Relaxed point defects in Bi4Si3O12 (I-43d)

Each is one defect in a periodic cell, named by the atoms that it adds and removes. Nearby atoms may have rearranged, and its site needn't be the most stable one. Unless it was free, the lattice is the bulk crystal's, which may come from another functional.

One interstitial F atom (Bi16FO48Si12, charge -1), loosely relaxed in r2SCAN:
77
Lattice="0 0 -10.3117 0 10.3117 0 10.3117 0 0" pbc="T T T"
O 1.179 6.956 -9.966
O 9.152 8.364 -9.926
O 8.888 2.184 -9.676
O 1.313 2.98 -9.743
Bi 9.437 4.293 -9.456
Bi 0.799 0.858 -9.344
O 6.861 0.463 -9.219
O 3.183 4.753 -9.097
Si 0.044 7.688 -9.055
O 2.974 0.591 -8.977
O 7.324 4.559 -8.97
Bi 3.452 6.894 -8.578
Bi 6.948 8.696 -8.579
O 5.549 6.385 -8.333
O 4.762 9.072 -8.318
O 0.884 8.819 -8.218
O 9.671 6.532 -8.126
Si 3.864 0 -7.734
Si 6.437 5.157 -7.735
F 9.028 10.285 -7.713
O 0.873 1.487 -7.266
O 9.675 3.782 -7.343
O 4.765 1.236 -7.147
O 5.554 3.924 -7.139
Bi 6.948 1.602 -6.886
Bi 3.456 3.418 -6.894
O 7.322 5.759 -6.502
O 2.963 9.728 -6.496
Si 0.046 2.62 -6.42
O 3.178 5.559 -6.382
Bi 0.771 9.46 -6.151
O 6.846 9.838 -6.243
Bi 9.437 6.02 -6.011
O 8.885 8.124 -5.784
O 1.304 7.331 -5.739
O 9.156 1.946 -5.544
O 1.186 3.345 -5.511
Si 2.555 6.452 -5.165
Si 7.679 8.995 -5.111
O 6.415 2.004 -4.762
O 3.94 3.178 -4.772
O 3.787 7.344 -4.564
O 6.54 8.089 -4.381
Bi 5.991 5.996 -4.285
Bi 4.256 9.463 -4.315
O 8.36 9.928 -3.957
Si 5.168 2.576 -3.876
O 1.989 5.56 -3.912
O 8.117 5.702 -3.823
O 2.165 9.714 -3.811
Bi 8.595 1.731 -3.437
Bi 1.74 3.442 -3.415
O 0.396 1.233 -3.173
O 9.924 3.914 -3.131
O 4.545 1.355 -2.99
O 5.739 3.826 -2.986
Si 1.287 0 -2.577
Si 9.019 5.154 -2.58
O 5.731 6.482 -2.169
O 4.544 8.959 -2.172
O 9.923 6.396 -2.031
O 0.396 9.083 -1.974
Bi 1.739 6.87 -1.75
Bi 8.591 8.583 -1.721
O 2.169 0.599 -1.343
O 8.12 4.6 -1.336
O 1.999 4.751 -1.257
Si 5.164 7.738 -1.283
O 8.359 0.389 -1.203
Bi 4.268 0.846 -0.851
Bi 5.991 4.319 -0.869
O 6.538 2.221 -0.759
O 3.795 2.968 -0.604
O 3.932 7.142 -0.388
O 6.412 8.308 -0.396
Si 7.683 1.315 -0.04
Si 2.564 3.861 -0.004

One interstitial F atom (Bi16FO48Si12, charge +1), loosely relaxed in r2SCAN:
77
Lattice="0 0 -10.3117 0 10.3117 0 10.3117 0 0" pbc="T T T"
Si 2.632 3.828 -10.296
O 1.205 6.974 -9.881
O 9.09 8.285 -9.883
O 1.405 2.962 -9.659
O 8.961 2.152 -9.612
Bi 0.873 0.856 -9.434
Bi 9.486 4.27 -9.384
O 7.087 0.375 -9.126
O 3.256 4.737 -9.092
O 3.003 0.567 -8.997
Si 0.009 7.663 -9.006
O 7.365 4.519 -8.939
Bi 3.447 6.868 -8.555
Bi 6.885 8.538 -8.6
O 5.573 6.358 -8.338
O 4.771 9.04 -8.349
O 0.661 8.894 -8.152
O 9.682 6.47 -8.086
Si 3.88 10.273 -7.758
Si 6.454 5.122 -7.726
O 0.631 1.302 -7.329
O 9.792 3.782 -7.255
O 5.551 3.877 -7.181
O 4.781 1.186 -7.149
Bi 6.898 1.683 -6.999
Bi 3.451 3.409 -6.934
O 7.316 5.698 -6.462
O 2.989 9.67 -6.525
O 7.153 9.91 -6.451
Si 0.058 2.519 -6.387
O 3.189 5.511 -6.393
Bi 0.859 9.405 -6.053
Bi 9.436 6.011 -5.973
O 1.325 7.269 -5.759
O 8.945 8.141 -5.76
O 9.144 1.864 -5.524
O 1.312 3.027 -5.473
Si 2.562 6.386 -5.168
Si 7.685 9.009 -5.195
O 6.43 1.924 -4.798
O 4.056 3.261 -4.8
O 6.385 8.135 -4.71
O 3.775 7.292 -4.552
Bi 4.323 9.4 -4.352
Bi 5.931 6.03 -4.321
Si 5.228 2.578 -3.896
O 1.97 5.456 -3.95
O 8.194 9.891 -3.916
O 2.196 9.54 -3.788
O 7.998 6.17 -3.653
O 9.44 4.213 -3.62
Bi 8.366 1.713 -3.519
Bi 2.028 3.379 -3.428
F 0.336 0.793 -3.25
O 4.552 1.383 -3.017
O 5.909 3.751 -2.988
O 10.191 3.231 -2.815
Si 8.851 5.356 -2.547
Si 1.41 10.103 -2.51
O 5.604 6.448 -2.185
O 4.568 8.964 -2.207
O 9.956 6.355 -1.938
O 0.509 8.998 -1.769
Bi 1.768 6.808 -1.672
Bi 8.614 8.583 -1.67
O 2.209 0.707 -1.458
O 8.111 4.63 -1.313
O 2.074 4.691 -1.252
Si 5.131 7.728 -1.295
O 8.446 0.39 -1.197
Bi 4.353 0.846 -0.893
Bi 6.017 4.277 -0.845
O 6.574 2.157 -0.674
O 3.858 2.932 -0.589
O 3.897 7.213 -0.355
O 6.411 8.291 -0.439
Si 7.774 1.274 -0.001

One interstitial F atom (Bi16FO48Si12, charge +3), loosely relaxed in r2SCAN:
77
Lattice="0 0 -10.3117 0 10.3117 0 10.3117 0 0" pbc="T T T"
Si 7.722 1.315 -10.288
Si 2.584 3.849 -10.264
O 1.187 7.064 -9.894
O 9.057 8.344 -9.877
O 8.937 2.211 -9.655
O 1.33 2.964 -9.704
Bi 0.809 0.832 -9.53
Bi 9.456 4.326 -9.446
O 7.088 0.433 -9.058
O 3.192 4.743 -9.047
Si 10.291 7.723 -9.007
O 2.898 0.645 -8.916
O 7.363 4.527 -8.889
Bi 3.435 6.906 -8.585
Bi 6.85 8.591 -8.571
O 4.728 9.119 -8.376
O 5.559 6.393 -8.34
O 9.665 6.525 -8.09
O 0.638 8.944 -8.141
Si 3.822 0.005 -7.738
Si 6.455 5.187 -7.706
O 0.286 1.209 -7.409
O 9.903 3.874 -7.24
O 4.691 1.244 -7.098
O 5.558 3.95 -7.1
Bi 6.806 1.676 -6.953
Bi 3.49 3.503 -6.885
Si 10.142 2.463 -6.512
O 7.33 5.809 -6.47
O 2.972 9.608 -6.518
O 3.15 5.595 -6.394
O 7.063 9.916 -6.369
Bi 9.447 6.084 -5.967
Bi 0.865 9.497 -6.04
O 1.294 7.337 -5.69
O 8.986 8.218 -5.676
O 8.947 2.042 -5.524
O 1.205 2.695 -5.465
O 1.844 1.48 -5.232
Si 2.557 6.439 -5.134
Si 7.695 9.077 -5.124
O 6.349 1.974 -4.722
O 3.944 3.33 -4.716
O 3.787 7.303 -4.498
O 6.504 8.141 -4.511
Bi 6.027 6.005 -4.26
Bi 4.287 9.422 -4.272
O 1.921 5.503 -3.95
O 8.252 10.016 -3.908
Si 5.112 2.618 -3.835
O 8.164 5.644 -3.812
O 2.13 9.57 -3.757
Bi 8.243 1.796 -3.463
F 0.31 1.022 -3.1
Bi 1.817 3.553 -3.141
O 9.986 3.868 -3.09
O 4.505 1.377 -2.965
O 5.818 3.79 -2.935
Si 9.065 5.117 -2.543
Si 1.335 10.187 -2.5
O 5.804 6.518 -2.152
O 4.527 8.962 -2.163
O 9.916 6.379 -1.965
O 0.411 9.065 -1.806
Bi 1.684 6.95 -1.682
Bi 8.534 8.611 -1.657
O 2.173 0.683 -1.386
O 8.166 4.533 -1.301
Si 5.155 7.739 -1.273
O 8.341 0.424 -1.199
O 1.99 4.745 -1.217
Bi 4.333 0.878 -0.841
Bi 6.029 4.329 -0.813
O 6.495 2.189 -0.619
O 3.794 2.986 -0.622
O 3.928 7.116 -0.392
O 6.383 8.377 -0.394

One interstitial F atom (Bi16FO48Si12, atomic moments summing to 0.9 μB), loosely relaxed in r2SCAN:
77
Lattice="0 0 -10.3117 0 10.3117 0 10.3117 0 0" pbc="T T T"
Si 2.668 3.82 -10.285
O 1.22 6.988 -9.891
O 9.085 8.224 -9.937
O 1.396 2.97 -9.718
O 8.974 2.135 -9.64
Bi 9.461 4.266 -9.466
Bi 0.897 0.864 -9.449
O 7.122 0.364 -9.097
O 3.247 4.728 -9.059
O 3.019 0.566 -8.982
Si 10.31 7.65 -9.032
O 7.357 4.504 -8.934
Bi 6.912 8.52 -8.628
Bi 3.448 6.864 -8.545
O 5.576 6.347 -8.33
O 4.797 9.04 -8.346
O 0.612 8.901 -8.168
O 9.689 6.45 -8.112
Si 6.457 5.115 -7.713
Si 3.893 10.261 -7.75
O 0.706 1.353 -7.338
O 9.724 3.764 -7.287
O 5.556 3.875 -7.153
O 4.786 1.168 -7.115
Bi 6.902 1.658 -6.991
Bi 3.457 3.402 -6.885
O 7.341 5.702 -6.471
O 2.988 9.634 -6.545
Si 0.037 2.533 -6.412
O 3.205 5.5 -6.368
O 7.147 9.896 -6.432
Bi 0.85 9.391 -6.058
Bi 9.453 5.963 -6.009
O 1.365 7.283 -5.779
O 8.951 8.12 -5.783
O 9.161 1.77 -5.575
O 1.212 3.131 -5.452
Si 2.593 6.406 -5.161
Si 7.725 9.012 -5.178
O 6.442 1.94 -4.762
O 4.016 3.197 -4.768
O 6.428 8.155 -4.645
O 3.799 7.308 -4.549
Bi 4.345 9.396 -4.352
Bi 6.09 6.023 -4.219
O 8.706 4.16 -4.065
Si 5.203 2.559 -3.86
O 1.977 5.5 -3.939
O 8.281 9.904 -3.933
O 2.201 9.661 -3.841
Bi 8.379 1.829 -3.561
Bi 1.883 3.439 -3.36
O 8.046 6.303 -3.409
F 0.423 1.015 -3.155
O 4.583 1.338 -2.981
O 5.862 3.736 -2.954
O 10.17 3.734 -2.62
Si 8.989 5.08 -2.639
Si 1.416 10.153 -2.534
O 4.553 8.946 -2.212
O 5.538 6.417 -2.137
O 10.01 6.256 -2.006
O 0.474 9.006 -1.921
Bi 8.608 8.502 -1.771
Bi 1.747 6.808 -1.699
O 2.236 0.616 -1.39
O 8.127 4.545 -1.316
O 2.201 4.71 -1.258
Si 5.111 7.725 -1.276
O 8.436 0.328 -1.186
Bi 4.389 0.81 -0.859
Bi 6.048 4.27 -0.828
O 6.571 2.122 -0.651
O 3.885 2.887 -0.522
O 6.402 8.297 -0.448
O 3.888 7.256 -0.31
Si 7.79 1.233 -0.015

One interstitial F atom (Bi16FO48Si12, charge +2, atomic moments summing to 0.9 μB), loosely relaxed in r2SCAN:
77
Lattice="0 0 -10.3117 0 10.3117 0 10.3117 0 0" pbc="T T T"
Si 7.727 1.307 -10.284
Si 2.592 3.852 -10.248
O 1.177 7.036 -9.894
O 9.064 8.348 -9.885
O 8.934 2.207 -9.651
O 1.351 2.965 -9.683
Bi 0.815 0.829 -9.515
Bi 9.466 4.329 -9.446
O 7.11 0.406 -9.059
O 3.207 4.755 -9.044
Si 10.289 7.712 -9.004
O 2.912 0.617 -8.946
O 7.367 4.559 -8.917
Bi 3.428 6.922 -8.576
Bi 6.852 8.568 -8.574
O 5.551 6.392 -8.354
O 4.733 9.106 -8.382
O 0.658 8.923 -8.155
O 9.648 6.523 -8.092
Si 6.463 5.195 -7.719
Si 3.82 10.304 -7.744
O 0.362 1.234 -7.412
O 9.84 3.841 -7.268
O 4.701 1.241 -7.139
O 5.574 3.944 -7.132
Bi 6.809 1.649 -6.969
Bi 3.519 3.512 -6.897
Si 10.114 2.448 -6.541
O 7.314 5.809 -6.475
O 2.971 9.654 -6.51
O 3.199 5.594 -6.376
O 7.024 9.884 -6.364
Bi 9.437 6.054 -5.957
Bi 0.843 9.429 -6.038
O 1.331 7.316 -5.73
O 8.93 8.166 -5.703
O 8.954 1.982 -5.535
O 1.156 2.788 -5.455
O 1.787 1.616 -5.129
Si 2.576 6.449 -5.136
Si 7.677 9.035 -5.128
O 6.337 1.944 -4.733
O 3.966 3.346 -4.714
O 3.784 7.32 -4.479
O 6.488 8.123 -4.481
Bi 6.021 5.988 -4.264
Bi 4.297 9.426 -4.289
O 1.939 5.527 -3.934
O 8.241 9.992 -3.92
Si 5.118 2.613 -3.834
O 8.143 5.669 -3.78
O 2.143 9.622 -3.76
Bi 8.227 1.774 -3.484
F 0.301 1.029 -3.103
Bi 1.836 3.594 -3.096
O 9.994 3.889 -3.088
O 4.491 1.389 -2.962
O 5.868 3.751 -2.931
Si 9.056 5.127 -2.539
Si 1.346 10.207 -2.499
O 4.532 8.969 -2.163
O 5.767 6.498 -2.146
O 9.919 6.385 -1.959
O 0.429 9.075 -1.807
Bi 1.687 6.974 -1.671
Bi 8.535 8.604 -1.654
O 2.168 0.723 -1.392
O 8.17 4.532 -1.296
Si 5.146 7.738 -1.277
O 8.331 0.424 -1.211
O 1.997 4.762 -1.195
Bi 4.323 0.881 -0.846
Bi 6.042 4.324 -0.817
O 6.49 2.18 -0.592
O 3.798 2.994 -0.618
O 3.913 7.145 -0.382
O 6.391 8.354 -0.402
